Relaxed structures from a DFT study of the aqueous cleavage of the Si-Si bond of Si(SiH3)2(OH)-SiH3 (a cluster model of silicon) by OH⁻ with N(CH3)4⁺; 3 further explicit waters, its parts already together

They can include metastable forms and fragments. Learned potentials proposed many of the starting structures.

The reactants' complex (4 C, 29 H, 1 N, 5 O and 4 Si atoms, singlet), relaxed in B3LYP-D4 in a continuum of water:
43
pbc="F F F"
O -0.18 0.032 1.597
Si -1.731 0.495 1.581
Si -3.186 -1.23 0.886
Si -2.151 2.335 0.16
Si -2.499 1.169 3.712
O 0.823 -2.34 1.06
C -0.276 -0.772 -1.928
N 0.927 -0.255 -2.657
C 0.95 1.242 -2.579
C 2.169 -0.808 -2.024
C 0.865 -0.681 -4.092
O 3.254 -0.978 1.621
O 1.938 1.45 0.973
O 1.18 -0.316 3.894
H 0.37 -1.463 1.253
H -3.103 -2.417 1.784
H -2.877 -1.703 -0.493
H -4.604 -0.767 0.89
H -2.029 1.997 -1.285
H -3.532 2.854 0.377
H -1.206 3.457 0.429
H -1.735 2.34 4.231
H -3.937 1.56 3.669
H -2.363 0.079 4.72
H 0.599 -2.906 1.813
H -1.174 -0.35 -2.392
H -0.204 -0.461 -0.88
H -0.284 -1.866 -1.999
H 1.841 1.604 -3.107
H 0.041 1.628 -3.053
H 0.985 1.535 -1.524
H 2.129 -1.902 -2.079
H 3.038 -0.428 -2.574
H 2.204 -0.481 -0.98
H -0.051 -0.273 -4.537
H 0.852 -1.777 -4.129
H 1.749 -0.291 -4.611
H 2.488 -1.558 1.417
H 2.923 -0.083 1.384
H 1.081 0.971 1.196
H 2.05 2.103 1.678
H 0.623 -0.174 3.081
H 2.04 -0.571 3.519

The products' complex (4 C, 29 H, 1 N, 5 O and 4 Si atoms, singlet), relaxed in B3LYP-D4 in a continuum of water:
43
pbc="F F F"
O 0.016 -1.057 0.901
Si 1.442 -1.276 0.209
Si 3.051 -2.06 1.768
Si 1.323 -2.77 -1.621
Si -0.661 -3.189 3.136
O -0.1 0.805 2.694
C -1.442 1.861 -0.339
N -1.22 2.173 -1.789
C -1.356 0.916 -2.593
C 0.158 2.735 -1.973
C -2.234 3.176 -2.248
O 1.87 2.166 1.385
O -2.163 -1.816 -0.331
O 2.094 0.119 -0.455
H -0.08 0.034 2.028
H 3.114 -1.199 2.986
H 2.788 -3.451 2.239
H 4.426 -2.069 1.185
H 0.716 -4.069 -1.214
H 0.495 -2.229 -2.738
H 2.667 -3.083 -2.189
H -1.885 -2.4 2.873
H -0.98 -4.19 4.193
H 0.425 -2.323 3.647
H 0.176 0.421 3.538
H -0.72 1.098 -0.03
H -1.305 2.782 0.24
H -2.464 1.483 -0.22
H -1.194 1.159 -3.65
H -0.605 0.198 -2.247
H -2.364 0.513 -2.442
H 0.884 1.989 -1.632
H 0.242 3.651 -1.377
H 0.303 2.956 -3.037
H -3.234 2.747 -2.112
H -2.122 4.084 -1.645
H -2.053 3.395 -3.307
H 2.65 2.24 1.955
H 1.177 1.736 1.952
H -1.322 -1.535 0.152
H -2.37 -2.692 0.025
H -0.234 -3.925 1.925
H 2.091 0.897 0.157

An intermediate (4 C, 29 H, 1 N, 5 O and 4 Si atoms, singlet), relaxed in B3LYP-D4 in a continuum of water:
43
pbc="F F F"
O 0.581 -1.269 -0.224
Si -0.816 -1.636 -1.113
Si -1.13 -3.674 -2.269
Si -2.747 -0.285 -1.052
Si -1.584 -2.78 0.985
O -0.059 -0.808 -2.583
C 1.733 1.169 2.397
N 0.47 1.96 2.222
C -0.679 1.207 2.821
C 0.216 2.175 0.761
C 0.612 3.285 2.907
O 2.774 0.33 -1.219
O 2.442 -1.56 -3.293
O 0.782 1.75 -2.617
H 1.275 -0.722 -0.648
H -0.006 -4.61 -1.958
H -2.376 -4.371 -1.829
H -1.19 -3.607 -3.763
H -2.779 0.56 0.179
H -2.959 0.658 -2.194
H -3.965 -1.147 -0.989
H -0.746 -3.971 1.368
H -2.981 -3.339 0.997
H -1.545 -1.935 2.229
H -0.634 -0.88 -3.359
H 1.609 0.203 1.896
H 2.559 1.73 1.945
H 1.907 1.026 3.47
H -1.592 1.797 2.681
H -0.479 1.058 3.888
H -0.769 0.242 2.31
H 1.062 2.729 0.338
H -0.712 2.747 0.648
H 0.125 1.196 0.279
H 1.456 3.821 2.458
H -0.318 3.85 2.768
H 0.795 3.108 3.974
H 2.182 1.002 -1.623
H 2.89 -0.327 -1.939
H 2.577 -2.478 -3.017
H 1.492 -1.361 -3.074
H 0.144 2.319 -2.162
H 0.381 0.839 -2.594

An intermediate (4 C, 29 H, 1 N, 5 O and 4 Si atoms, singlet), relaxed in B3LYP-D4 in a continuum of water:
43
pbc="F F F"
O -2.296 0.094 1.085
Si -1.45 1.397 1.653
Si -2.418 3.392 0.859
Si -1.5 1.185 3.997
Si 1.937 -0.514 2.921
O 0.118 1.441 1.114
C 2.232 -0.817 -1.191
N 1.318 -2 -1.299
C 0.008 -1.678 -0.645
C 1.089 -2.324 -2.744
C 1.943 -3.177 -0.612
O 0.819 2.455 -1.295
O -3.012 0.193 -1.496
O -0.923 1.157 -2.944
H -2.564 0.107 0.125
H -1.717 4.581 1.416
H -3.852 3.482 1.25
H -2.346 3.472 -0.626
H -0.527 2.108 4.641
H -1.201 -0.203 4.443
H -2.857 1.534 4.508
H 2.187 -0.239 4.399
H 3.355 -0.938 2.55
H 1.35 -1.913 3.074
H 0.602 2.099 -0.396
H 3.189 -1.073 -1.659
H 2.372 -0.583 -0.128
H 1.767 0.031 -1.705
H -0.652 -2.548 -0.74
H 0.193 -1.449 0.409
H -0.427 -0.81 -1.15
H 0.629 -1.454 -3.226
H 2.056 -2.552 -3.208
H 0.422 -3.192 -2.804
H 2.899 -3.398 -1.099
H 2.101 -2.92 0.442
H 1.262 -4.032 -0.698
H 0.63 3.404 -1.241
H -3.746 0.818 -1.6
H -0.294 1.662 -2.367
H -2.269 0.575 -2.033
H 0.776 0.843 1.646
H -1.204 1.786 -3.625
